Relaxed structures: amorphous SiO2/HfO2 with an oxide layer of 50% Mo and 50% Pa

Each slab has the added oxide between SiO2 below and HfO2 above. Learned potentials melted, quenched and relaxed it. DFT then relaxed only its middle, for up to 12 steps.

A slab (Hf24Mo4O118Pa4Si24), relaxed in r2SCAN:
174
Lattice="10.5 0 0 0 10.5 0 0 0 31" pbc="T T F"
O 0.493 5.216 5.497
O 2.573 7.153 5.685
O 10.473 7.84 5.94
O 10.097 2.412 6.1
Si 1.056 6.641 6.122
O 5.292 7.533 6.204
O 3.752 9.564 6.237
O 7.954 8.522 6.35
Si 0.107 3.94 6.489
Si 3.743 7.962 6.537
O 7.368 5.939 6.565
O 5.491 1.182 6.703
Si 6.806 7.455 6.82
O 10.063 10.273 6.827
Si 9.496 8.738 6.892
O 2.925 1.389 6.976
Si 4.159 0.345 7.129
O 8.011 1.134 7.237
Si 9.605 1.288 7.209
O 1.523 3.655 7.193
O 6.892 3.44 7.357
O 9.396 4.462 7.427
Si 6.64 1.864 7.634
Si 7.82 4.749 7.59
O 1.114 6.364 7.714
Si 2.595 2.684 7.866
O 3.295 7.754 8.101
O 3.906 3.559 8.186
O 6.683 7.696 8.432
O 9.544 8.254 8.453
O 10.08 1.79 8.703
O 5.128 5.672 8.654
O 4.412 10.347 8.665
Si 2.109 6.927 8.846
O 7.615 5.301 9.108
O 6.284 1.548 9.2
O 2.072 2.208 9.303
Si 4.027 4.717 9.306
Si 6.416 6.373 9.316
O 2.699 5.602 9.576
Si 5.323 0.406 9.881
Si 9.954 7.533 9.902
O 1.111 7.745 9.871
Si 0.608 2.015 9.985
O 6.315 9.751 10.486
O 9.868 5.989 10.554
O 10.399 3.306 10.664
O 4.649 4.409 10.747
O 6.451 7.071 10.784
O 8.809 8.358 10.76
O 4.177 0.993 10.864
O 1.224 0.884 11.06
Si 7.2 8.505 11.085
Si 10.077 4.66 11.535
Si 2.764 1.168 11.697
O 2.616 2.753 12.042
Si 4.771 4.607 12.325
O 0.915 4.837 12.444
O 8.865 4.386 12.598
O 8.745 0.807 12.713
O 7.242 8.798 12.693
O 5.375 3.208 12.773
O 3.091 0.237 12.981
O 5.559 5.865 13.016
Si 2.071 3.889 13.06
O 3.354 4.947 13.108
Mo 8.346 9.962 13.648
O 9.786 9.179 14.045
Si 8.565 3.998 14.195
Si 5.746 2.83 14.303
O 7.353 2.897 14.346
Si 3.976 0.126 14.356
O 5.059 1.379 14.508
O 1.846 3.272 14.492
O 4.895 9.269 14.538
O 9.813 3.248 14.896
Pa 4.673 6.332 14.869
O 8.217 5.353 15.028
O 7.393 10.376 15.249
O 5.179 4.049 15.272
O 2.595 7.306 15.271
O 2.885 0.21 15.532
O 6.527 7.492 15.541
Mo 6.291 9.183 16.167
Pa 0.806 3.289 16.419
O 10.407 7.652 16.41
O 2.717 4.105 16.778
O 4.534 6.125 16.762
Mo 1.636 7.592 16.769
O 10.117 4.968 17.043
Pa 8.543 6.319 16.968
O 4.904 9.625 17.12
O 4.464 1.969 17.366
Hf 3.227 0.455 17.47
Pa 4.659 3.955 17.643
O 7.368 8.849 17.557
O 9.628 2.181 17.708
O 6.945 5.357 17.705
O 1.746 1.787 17.784
O 1.887 6.234 17.781
O 2.09 9.046 17.76
O 6.898 2.32 17.936
Mo 8.312 2.098 18.862
O 8.617 6.896 19.116
O 8.438 0.269 19.334
O 3.234 3.892 19.416
O 3.159 0.281 19.524
O 8.471 3.913 19.483
O 5.784 0.045 19.567
O 5.717 4.095 19.564
O 0.727 3.847 19.69
O 3.208 7.341 19.722
O 6.038 7.32 19.721
O 0.682 0.272 19.811
O 0.713 7.364 19.752
Hf 7.058 9.122 19.788
Hf 1.816 2.062 19.939
Hf 7.15 5.553 19.919
Hf 1.99 5.633 19.996
Hf 1.984 9.039 20.091
O 8.749 2.048 20.915
Hf 9.791 7.273 21.139
O 8.634 8.969 21.105
Hf 9.742 0.256 21.157
Hf 4.643 0.386 21.152
Hf 4.567 3.756 21.214
Hf 9.799 3.844 21.159
Hf 4.588 7.335 21.205
O 3.322 2.089 21.261
O 3.395 5.52 21.427
O 8.629 5.586 21.37
O 3.425 9.129 21.471
O 0.625 2.097 21.642
O 0.672 5.577 21.608
O 5.928 5.561 21.639
O 5.961 9.07 21.629
O 5.801 2.09 21.664
O 0.633 9.033 21.672
O 4.743 0.321 23.3
O 9.993 0.318 23.296
O 4.743 3.824 23.302
O 9.995 3.819 23.292
O 4.742 7.321 23.303
O 9.992 7.318 23.293
O 2.023 0.317 23.5
O 7.272 0.317 23.486
O 2.024 3.816 23.496
O 7.273 3.817 23.488
O 2.023 7.319 23.498
O 7.269 7.315 23.494
Hf 0.91 2.067 23.782
Hf 6.158 2.067 23.778
Hf 0.91 5.567 23.778
Hf 6.156 5.565 23.785
Hf 0.909 9.066 23.781
Hf 6.158 9.067 23.78
Hf 3.497 0.317 24.888
Hf 8.744 0.315 24.878
Hf 3.495 3.817 24.889
Hf 8.746 3.814 24.877
Hf 3.495 7.317 24.89
Hf 8.747 7.314 24.879
O 10.042 5.564 25.249
O 2.35 2.067 25.313
O 4.793 2.07 25.254
O 7.599 2.065 25.301
O 10.041 2.07 25.252
O 2.35 5.568 25.309
O 4.793 5.568 25.264
O 7.6 5.563 25.307
O 2.351 9.068 25.312
O 4.794 9.07 25.259
O 7.601 9.068 25.302
O 10.042 9.063 25.252

A slab (Hf24Mo4O118Pa4Si24), relaxed in r2SCAN:
174
Lattice="10.5 0 0 0 10.5 0 0 0 30" pbc="T T F"
O 1.396 0.926 5.062
O 4.021 1.155 5.104
O 2.792 8.955 5.109
O 6.609 2.054 5.258
O 0.823 3.657 5.368
Si 2.76 0.124 5.522
O 9.337 1.757 5.51
O 4.731 3.863 5.632
O 4.261 6.503 5.559
Si 0.438 2.083 5.752
Si 5.057 2.26 5.79
Si 2.963 7.455 5.94
O 1.676 6.366 5.957
O 9.622 5.495 6.169
Si 7.914 2.068 6.263
Si 0.707 5.04 6.306
Si 5.08 5.308 6.357
O 6.716 5.609 6.37
Si 8.201 5.135 6.939
O 8.079 3.522 6.967
O 2.84 0.066 7.142
O 0.707 1.94 7.334
O 5.08 1.998 7.403
O 3.342 8.028 7.417
O 7.493 1.018 7.453
O 5.368 9.921 7.716
O 1.086 4.467 7.818
O 4.499 5.243 7.887
Si 3.788 9.513 7.91
Si 6.01 0.874 8.132
O 8.447 5.785 8.396
Si 0.792 3.009 8.537
O 9.973 2.816 9.438
Si 4.323 5.642 9.432
O 2.064 2.696 9.513
O 9.599 7.988 9.477
O 3.413 9.604 9.486
O 4.363 7.211 9.632
O 5.818 1.09 9.728
Si 8.594 6.706 9.696
O 10.092 0.124 9.926
O 2.897 5.118 9.975
O 7.108 7.288 9.986
O 5.445 4.994 10.416
Si 9.645 1.595 10.463
Si 3.957 8.483 10.507
O 8.09 1.461 10.591
Si 9.657 9.202 10.572
Si 2.557 3.711 10.681
O 9.117 5.942 11.034
Si 6.604 1.452 11.115
O 5.375 8.98 11.118
Si 6.825 8.269 11.24
O 8.16 9.229 11.265
O 3.854 3.236 11.538
O 2.828 8.09 11.577
O 6.413 2.949 11.676
O 1.382 3.935 11.725
Si 5.266 4.038 11.707
O 0.277 8.932 11.701
O 10.238 1.927 11.922
O 6.313 0.507 12.395
O 0.816 6.514 12.444
Si 1.418 8.015 12.368
Si 9.797 5.925 12.518
O 6.686 7.428 12.615
Si 0.357 3.192 12.72
O 9.792 4.385 13.03
O 5.376 4.819 13.14
O 9.013 6.881 13.581
O 1.777 8.534 13.857
O 3.897 0.535 13.952
O 1.127 2.561 13.98
Si 7.567 7.518 13.978
Pa 5.891 0.035 14.416
O 7.486 9.091 14.413
O 4.033 6.671 14.691
O 6.822 1.913 14.865
Mo 4.981 5.111 14.955
O 3.705 3.971 15.081
Pa 2.599 1.668 15.23
O 6.875 6.653 15.156
O 0.028 4.436 15.685
Pa 2.744 8.194 15.67
O 6.371 4.256 15.841
O 4.8 9.186 15.825
O 4.431 1.742 16.317
O 2.146 10.175 16.299
O 10.08 0.447 16.383
O 0.651 8.184 16.512
O 2.006 6.049 16.646
Mo 6.705 2.251 16.672
O 2.052 2.325 17.048
Mo 0.228 5.377 17.041
O 4.96 5.893 16.971
O 6.514 0.446 17.055
O 9.161 6.268 17.077
O 8.241 2.66 17.188
Hf 7.028 6.296 17.186
Mo 0.292 9.763 17.349
O 3.514 8.131 17.809
Hf 5.17 9.358 17.868
O 6.75 8.092 17.97
O 5.682 3.138 18.067
Hf 3.688 2.315 18.236
O 9.334 9.013 18.178
Hf 3.341 6.095 18.274
O 0.131 4.168 18.37
O 3.087 4.174 18.747
O 4.352 0.487 18.814
O 7.467 5.468 19.031
O 1.046 10.285 18.984
O 1.461 6.159 19.223
O 8.245 0.635 19.477
O 4.839 5.958 19.681
O 2.293 2.134 19.888
Hf 5.973 4.09 19.9
O 5.23 9.022 20.014
Pa 8.266 9.143 20.007
Hf 1.328 3.933 20.056
O 4.956 2.472 20.443
O 7.735 3.385 20.545
O 9.721 7.516 20.586
Hf 4.835 0.501 20.82
Hf 1.235 0.702 20.767
O 10.472 2.38 20.822
Hf 8.362 5.88 20.844
O 7.156 7.616 20.954
Hf 8.588 1.726 21.074
Hf 1.285 6.816 21.065
Hf 5.018 7.276 21.107
O 3.047 7.673 21.133
O 10.207 5.088 21.345
O 2.451 4.995 21.367
O 9.885 10.336 21.41
O 6.729 0.068 21.477
O 6.438 5.294 21.531
O 3 10.456 21.471
O 1.278 1.101 23.084
O 4.788 1.101 23.086
O 8.278 1.102 23.087
O 1.283 6.353 23.084
O 4.786 6.35 23.085
O 8.28 6.352 23.085
O 1.283 3.822 23.273
O 4.785 3.82 23.275
O 8.287 3.822 23.277
O 1.279 9.073 23.287
O 4.782 9.072 23.284
O 8.277 9.071 23.286
Hf 3.034 4.936 23.562
Hf 6.535 4.938 23.562
Hf 10.034 4.936 23.563
Hf 3.03 10.184 23.568
Hf 6.53 10.188 23.573
Hf 10.027 10.185 23.57
Hf 1.281 2.349 24.667
Hf 4.783 2.349 24.669
Hf 8.283 2.35 24.671
Hf 1.279 7.595 24.673
Hf 4.781 7.596 24.673
Hf 8.277 7.596 24.674
O 3.031 1.05 25.04
O 6.531 1.054 25.05
O 10.028 1.05 25.043
O 3.03 6.296 25.04
O 6.532 6.299 25.044
O 10.031 6.298 25.042
O 3.031 3.492 25.087
O 6.533 3.496 25.088
O 10.035 3.494 25.093
O 3.03 8.739 25.096
O 6.528 8.743 25.102
O 10.027 8.74 25.098

A slab (Hf24Mo4O118Pa4Si24), relaxed in r2SCAN:
174
Lattice="10.5 0 0 0 10.5 0 0 0 30" pbc="T T F"
O 1.267 0.123 5.123
O 0.49 7.967 5.227
O 6.557 0.323 5.317
O 2.345 2.781 5.295
O 3.813 0.568 5.435
O 9.202 10.196 5.364
O 9.549 5.747 5.616
O 5.148 8.707 5.724
Si 0.176 9.542 5.695
Si 2.338 1.19 5.752
O 1.743 5.409 5.78
O 7.135 4.186 5.941
O 4.388 4.452 6.008
Si 0.481 6.482 6.013
O 7.004 6.656 6.037
Si 5.132 10.328 5.98
Si 2.765 4.144 6.15
Si 7.849 10.387 6.248
Si 8.097 5.47 6.316
Si 6.256 7.944 6.655
Si 5.749 4.013 6.831
O 7.51 8.94 6.919
O 1.971 1.234 7.336
O 0.181 9.492 7.309
O 5.652 2.505 7.385
O 7.8 0.941 7.51
O 5.297 0.058 7.606
O 0.517 6.892 7.587
O 2.685 3.723 7.72
O 8.501 5.274 7.892
O 5.387 7.601 7.986
Si 6.307 1.23 8.157
O 5.978 4.854 8.222
Si 0.326 8.301 8.377
Si 2.272 2.344 8.466
Si 7.365 5.123 9.023
O 9.408 8.117 9.205
O 3.401 1.665 9.44
O 1.125 2.848 9.528
Si 4.999 7.876 9.508
O 1.26 8.841 9.529
O 3.75 8.891 9.472
O 6.467 1.337 9.727
O 7.438 6.495 9.864
O 7.749 3.96 10.071
O 4.495 6.497 10.216
Si 8.758 7.291 10.42
O 6.065 8.667 10.408
Si 2.517 8.936 10.489
O 2.366 4.974 10.597
Si 1.566 3.589 10.927
Si 3.315 1.281 11.032
O 9.88 6.262 10.994
Si 3.272 6.165 11.219
Si 6.373 1.209 11.333
O 2.566 10.344 11.293
O 2.496 7.595 11.431
Si 7.376 3.932 11.649
O 4.79 1.171 11.657
O 2.491 2.502 11.719
O 8.196 8.086 11.721
O 5.927 4.626 11.831
Si 6.779 8.866 11.848
O 0.334 3.977 11.876
O 7.122 10.434 11.933
O 7.157 2.406 12.057
Si 9.949 5.267 12.275
O 8.46 4.697 12.575
O 3.743 5.649 12.688
Si 5.002 4.745 13.141
O 5.808 8.501 13.091
O 0.11 8.858 13.295
O 0.107 6.057 13.551
O 4.597 3.293 13.755
O 9.028 1.536 13.88
O 2.54 7.997 14.179
O 5.91 5.484 14.261
Mo 0.795 7.68 14.27
O 4.318 0.599 14.562
Pa 4.526 9.161 14.744
Mo 8.984 0.838 15.403
O 8.008 9.831 15.392
Mo 4.114 2.735 15.519
O 7.571 7.194 15.581
O 2.38 2.802 15.671
O 4.651 7.175 15.819
O 0.426 8.232 15.936
O 0.198 0.588 15.963
Mo 6.383 5.936 16.002
O 4.638 4.251 16.191
O 1.801 5.867 16.152
O 7.331 4.576 16.467
O 3.149 9.28 16.503
O 8.199 1.947 16.576
O 5.701 9.605 16.721
O 4.734 1.687 16.843
O 9.916 4.329 16.75
Hf 2.934 7.169 17
Hf 7.412 8.649 17.085
Pa 1.286 4.118 17.396
Hf 0.737 9.767 17.421
O 6.335 6.695 17.765
O 9.17 9.342 17.827
Hf 4.245 0.046 17.933
Hf 8.569 3.377 17.998
O 2.345 0.358 18.289
O 3.523 5.915 18.365
O 1.716 8.222 18.399
O 2.777 3.138 18.531
O 0.052 2.755 18.617
O 6.583 3.446 18.744
O 6.966 9.077 19.04
O 8.467 5.256 19.096
O 1.067 5.464 19.281
O 0.271 10.259 19.392
O 8.466 1.798 19.495
O 4.914 1.346 19.591
O 4.042 9.313 19.658
Pa 6.263 5.375 19.815
Hf 8.878 9.574 19.998
Hf 2.009 9.269 20.12
Hf 3.301 2.425 20.223
Hf 6.684 2.061 20.345
Hf 2.973 5.664 20.255
O 4.535 4.155 20.404
O 4.794 6.863 20.428
O 9.82 7.839 20.369
Hf 10.435 1.855 20.58
Pa 9.905 5.766 20.645
Hf 5.778 8.72 20.615
O 6.999 0.085 21.003
O 2.104 0.763 20.952
O 9.861 3.804 21.02
O 7.243 7.299 20.998
O 2.146 7.394 21.019
O 2.127 3.861 21.077
O 7.181 3.889 21.113
O 9.533 0.365 21.384
O 0.699 2.125 22.665
O 5.946 2.131 22.67
O 0.691 5.629 22.669
O 5.943 5.625 22.655
O 0.692 9.119 22.671
O 5.946 9.12 22.664
O 3.223 2.123 22.864
O 8.472 2.127 22.859
O 3.217 5.625 22.857
O 8.47 5.627 22.868
O 3.22 9.123 22.858
O 8.471 9.128 22.872
Hf 2.108 0.373 23.15
Hf 2.107 3.874 23.148
Hf 7.356 3.877 23.149
Hf 7.358 7.376 23.149
Hf 7.359 0.377 23.154
Hf 2.102 7.374 23.152
Hf 9.943 2.127 24.248
Hf 4.693 5.624 24.24
Hf 4.692 9.121 24.246
Hf 4.691 2.124 24.253
Hf 9.941 5.626 24.256
Hf 9.944 9.126 24.258
O 0.736 0.376 24.621
O 5.985 0.374 24.622
O 0.736 3.878 24.621
O 5.986 3.881 24.621
O 0.735 7.377 24.631
O 5.984 7.371 24.617
O 3.545 0.372 24.677
O 8.796 0.383 24.682
O 3.545 3.876 24.674
O 8.794 3.875 24.678
O 3.545 7.374 24.673
O 8.793 7.377 24.683

A slab (Hf24Mo4O118Pa4Si24), relaxed in r2SCAN:
174
Lattice="10.5 0 0 0 10.5 0 0 0 30" pbc="T T F"
O 7.506 3.908 5.069
O 10.264 2.8 5.347
O 5.923 6.235 5.259
Si 6.281 4.722 5.83
Si 8.931 3.667 5.856
O 4.933 3.802 5.902
O 3.517 6.931 5.888
O 5.306 8.948 5.901
O 1.143 0.468 5.977
O 2.437 2.69 5.983
Si 5.055 7.336 6.125
O 4.754 1.205 6.195
O 9.44 5.187 6.165
Si 0.943 2.064 6.262
O 1.452 8.335 6.383
Si 3.985 2.627 6.532
O 1.377 5.684 6.708
Si 2.263 7.018 6.891
Si 4.836 10.209 6.859
Si 1.723 9.815 6.962
O 8.547 2.899 7.238
O 6.855 5.044 7.32
O 3.308 9.922 7.287
Si 10.419 5.594 7.387
O 5.298 7.05 7.712
O 0.447 2.175 7.832
O 3.798 2.827 8.136
O 10.167 6.987 8.163
O 5.816 10.239 8.165
Si 6.586 6.3 8.304
Si 9.658 3 8.417
O 7.691 7.498 8.369
O 1.031 9.946 8.383
O 2.628 7.058 8.472
O 10.247 4.505 8.569
Si 9.097 7.39 9.282
Si 5.709 0.563 9.599
Si 3.871 3.033 9.697
O 6.333 5.757 9.795
O 5.248 2.124 9.905
O 9.123 2.661 9.873
O 3.655 4.653 9.85
Si 2.919 6.167 9.872
Si 0.518 9.802 9.888
O 9.977 8.551 10.003
O 7.221 0.575 10.189
O 2.739 2.214 10.532
O 8.774 6.291 10.457
O 4.797 10.107 10.544
O 10.063 0.413 10.589
O 1.503 5.927 10.637
O 3.813 7.128 10.818
O 1.862 10.085 10.803
Si 7.359 5.65 11.046
O 7.485 4.031 11.339
Si 8.86 3.212 11.369
Si 2.313 1.005 11.531
Si 7.447 0.367 11.761
O 8.054 9.414 12.007
O 10.003 3.993 12.12
Si 10.17 0.762 12.173
O 8.639 1.628 12.188
Si 4.733 10.174 12.177
O 1.029 1.579 12.369
O 6.936 6.313 12.413
Si 3.746 7.321 12.449
O 6.092 0.488 12.619
O 3.485 0.628 12.567
Pa 0.626 5.95 12.6
O 4.606 8.692 12.782
O 2.209 7.531 12.949
O 9.758 7.544 12.946
O 4.292 5.977 13.161
Si 8.945 8.874 13.298
O 10.039 10.132 13.275
Pa 6.099 5.37 14.249
O 6.508 3.222 14.397
O 1.046 5.761 14.462
O 8.013 8.797 14.568
O 8.238 5.539 15.004
O 5.791 7.172 15.313
O 1.825 1.73 15.606
O 10.446 9.398 15.738
O 6.355 0.344 15.817
Pa 1.703 7.639 15.866
O 9.034 1.366 16.13
Hf 6.689 8.935 16.078
O 2.897 9.774 16.079
O 5.475 4.654 16.196
Pa 6.429 2.425 16.344
O 3.303 6.591 16.336
O 10.247 6.613 16.506
O 4.311 1.734 16.682
Mo 8.738 5.744 16.74
Mo 2.718 0.921 16.776
Mo 9.724 0.003 16.903
O 0.463 3.881 17.092
O 8.072 3.981 17.081
O 7.481 6.923 17.129
Hf 5.143 6.379 17.35
O 8.237 9.413 17.389
O 5.397 8.442 17.617
O 0.89 0.341 17.659
O 1.454 8.15 17.736
O 6.584 2.332 18.442
O 2.337 2.358 18.368
Mo 1.041 3.595 18.661
O 6.241 5.285 18.841
O 9.175 5.545 18.762
O 2.958 0.005 18.922
O 9.498 0.249 19.008
O 2.015 5.046 18.983
O 4.116 6.79 19.017
O 9.709 3.045 19.175
Hf 7.798 3.928 19.215
Hf 1.044 9.425 19.339
O 6.157 10.186 19.331
Hf 4.368 8.997 19.441
Hf 8.005 9.329 19.527
O 9.951 8.266 19.783
O 2.384 8.277 20.238
O 7.603 7.576 20.305
O 4.477 2.487 20.393
Hf 6.069 1.334 20.549
Hf 2.834 1.457 20.525
Hf 2.68 6.309 20.534
Hf 9.448 6.477 20.544
Hf 9.716 1.568 20.641
O 1.091 2.612 20.586
Hf 5.934 6.34 20.604
O 7.798 2.487 20.709
O 0.869 0.102 21
O 7.843 5.158 21.022
O 0.768 5.668 21.05
O 4.966 8.002 20.974
O 4.325 0.038 21.09
O 8.037 0.007 21.113
O 4.292 5.239 21.136
O 2.624 1.216 22.73
O 6.124 1.22 22.73
O 9.625 1.215 22.731
O 2.622 6.464 22.714
O 6.12 6.468 22.713
O 9.626 6.464 22.717
O 2.623 3.934 22.915
O 6.125 3.939 22.917
O 9.627 3.934 22.913
O 2.623 9.189 22.921
O 6.125 9.193 22.924
O 9.623 9.189 22.921
Hf 0.876 5.051 23.196
Hf 4.373 5.05 23.195
Hf 7.877 5.051 23.193
Hf 0.874 10.303 23.213
Hf 4.374 10.303 23.212
Hf 7.875 10.304 23.214
Hf 2.624 2.466 24.312
Hf 6.125 2.468 24.312
Hf 9.626 2.469 24.311
Hf 2.623 7.71 24.303
Hf 6.123 7.711 24.303
Hf 9.623 7.712 24.304
O 0.877 1.169 24.689
O 4.375 1.169 24.688
O 7.875 1.171 24.689
O 0.874 3.613 24.73
O 4.373 3.612 24.728
O 7.877 3.613 24.727
O 0.877 6.415 24.673
O 4.372 6.413 24.671
O 7.872 6.416 24.667
O 0.872 8.856 24.734
O 4.372 8.855 24.732
O 7.874 8.857 24.736

A slab (Hf24Mo4O118Pa4Si24), relaxed in r2SCAN:
174
Lattice="10.5 0 0 0 10.5 0 0 0 30" pbc="T T F"
O 0.204 5.249 5.077
O 2.096 7.242 5.21
O 9.776 2.42 5.331
O 10 7.893 5.432
O 7.37 8.236 5.415
O 7.091 1.838 5.477
O 4.869 7.239 5.546
O 8.949 10.359 5.541
Si 0.604 6.722 5.697
Si 10.411 3.842 5.914
Si 8.625 1.405 5.963
Si 8.78 8.806 6.014
O 4.255 3.054 6.082
Si 3.409 7.758 6.055
O 3.461 9.398 6.079
Si 6.324 7.329 6.268
Si 5.748 2.313 6.365
O 1.421 3.504 6.497
O 7.015 5.874 6.457
O 9.135 4.276 6.826
O 5.224 0.851 6.886
Si 2.862 2.906 7.003
Si 3.783 0.12 7.11
O 2.651 1.291 7.073
O 6.499 3.457 7.237
Si 7.624 4.631 7.281
O 0.657 6.54 7.315
O 3.221 7.095 7.533
O 8.755 1.414 7.606
O 6.136 8.044 7.731
O 8.639 8.682 7.662
Si 1.826 6.92 8.356
O 3.176 3.6 8.462
Si 7.291 8.768 8.621
O 3.758 9.966 8.571
O 7.843 4.937 8.844
O 7.026 10.352 8.869
Si 8.066 1.115 9.039
O 0.243 3.869 8.991
O 9.791 6.213 9.329
O 1.105 8.066 9.311
Si 1.821 4.155 9.412
O 2.115 5.724 9.364
O 4.447 1.753 9.617
O 7.202 2.356 9.56
Si 9.398 4.688 9.573
O 7.966 8.065 9.935
Si 3.814 0.335 9.963
O 9.27 1.085 10.114
Pa 5.629 3.491 10.258
Mo 9.94 7.788 10.296
O 2.335 0.238 10.705
O 1.93 3.762 10.97
O 4.241 4.794 11.002
O 9.278 4.193 11.097
O 9.969 9.439 11.075
O 4.532 10.221 11.372
Si 9.176 0.279 11.518
O 6.846 4.588 11.618
O 10.179 6.974 11.73
O 7.632 0.035 11.884
O 5.437 2.308 11.99
Si 2.953 4.575 11.966
Si 2.998 10.211 12.12
Si 8.201 4.112 12.339
O 2.533 6.055 12.427
O 2.646 8.717 12.559
O 10.025 0.766 12.814
O 8.014 2.595 12.97
Pa 6.118 0.825 13.202
O 2.911 0.857 13.248
O 3.228 3.591 13.182
Si 2.898 7.319 13.374
O 8.709 4.811 13.713
O 4.403 7.266 13.961
Si 3.129 2.26 14.112
O 5.366 9.595 14.053
Si 9.894 0.017 14.258
O 0.599 9.483 14.433
O 8.499 9.73 14.542
O 1.882 7.22 14.606
O 4.624 2.022 14.722
Hf 8.591 2.906 14.947
O 7.044 1.409 15.137
O 1.918 2.579 15.102
O 6.803 6.983 15.269
Si 0.77 8.128 15.339
Mo 5.462 8.143 15.34
O 9.724 1.173 15.42
O 9.929 7.256 15.454
Hf 8.57 5.863 15.665
O 7.146 4.01 15.753
O 9.945 4.111 15.934
O 6.32 9.457 16.36
Hf 8.018 10.463 16.384
O 4.296 7.806 16.6
Hf 1.298 3.628 16.694
O 1.353 8.646 16.742
Pa 5.699 2.67 16.813
O 3.718 3.023 17.135
O 7.842 1.718 17.426
O 2.402 5.323 17.361
O 3.554 0.041 17.495
O 8.31 5.932 17.529
O 8.658 9.017 17.789
O 1.256 2.227 17.945
Pa 2.773 8.837 18.271
O 6.575 3.868 18.504
O 5.419 1.546 18.626
Hf 3.059 1.645 18.671
O 0.528 4.523 18.834
O 6.556 7.522 19.017
Mo 2.275 5.348 19.145
O 1.315 7.277 19.066
O 1.63 10.489 19.124
Hf 7.518 5.507 19.284
Hf 7.607 2.26 19.444
Mo 7.913 8.796 19.399
O 7.218 10.466 19.351
O 2.987 3.826 19.587
O 3.674 6.463 19.691
O 4.31 9.079 19.879
O 9.511 1.718 19.971
O 8.809 7.018 20.009
O 8.581 4.035 20.162
O 9.406 9.297 20.424
O 3.653 1.198 20.505
Hf 0.373 0.318 20.625
Hf 5.334 0.329 20.593
Hf 10.497 3.592 20.568
Hf 0.161 7.42 20.676
Hf 5.234 7.363 20.697
O 1.089 5.512 21.041
O 6.4 5.763 20.999
O 6.63 1.859 21.108
O 1.221 2.086 21.135
O 6.567 8.925 21.154
O 1.294 8.998 21.202
O 0.05 0.275 22.774
O 5.299 0.274 22.775
O 0.049 3.773 22.771
O 5.299 3.774 22.777
O 0.048 7.28 22.773
O 5.299 7.273 22.773
O 2.578 0.279 22.968
O 7.828 0.272 22.974
O 2.578 3.777 22.97
O 7.826 3.771 22.97
O 2.577 7.279 22.966
O 7.827 7.275 22.972
Hf 1.464 2.027 23.257
Hf 6.712 2.021 23.26
Hf 1.463 5.529 23.254
Hf 6.713 5.523 23.259
Hf 1.46 9.029 23.255
Hf 6.712 9.024 23.26
Hf 4.047 0.275 24.36
Hf 9.3 0.273 24.362
Hf 4.049 3.776 24.361
Hf 9.3 3.773 24.357
Hf 4.047 7.277 24.357
Hf 9.299 7.276 24.36
O 0.095 2.027 24.73
O 5.344 2.024 24.734
O 0.096 5.528 24.727
O 5.345 5.528 24.733
O 0.091 9.029 24.729
O 5.338 9.024 24.727
O 2.902 2.028 24.786
O 8.153 2.024 24.787
O 2.903 5.529 24.781
O 8.155 5.523 24.782
O 2.896 9.028 24.785
O 8.148 9.024 24.793
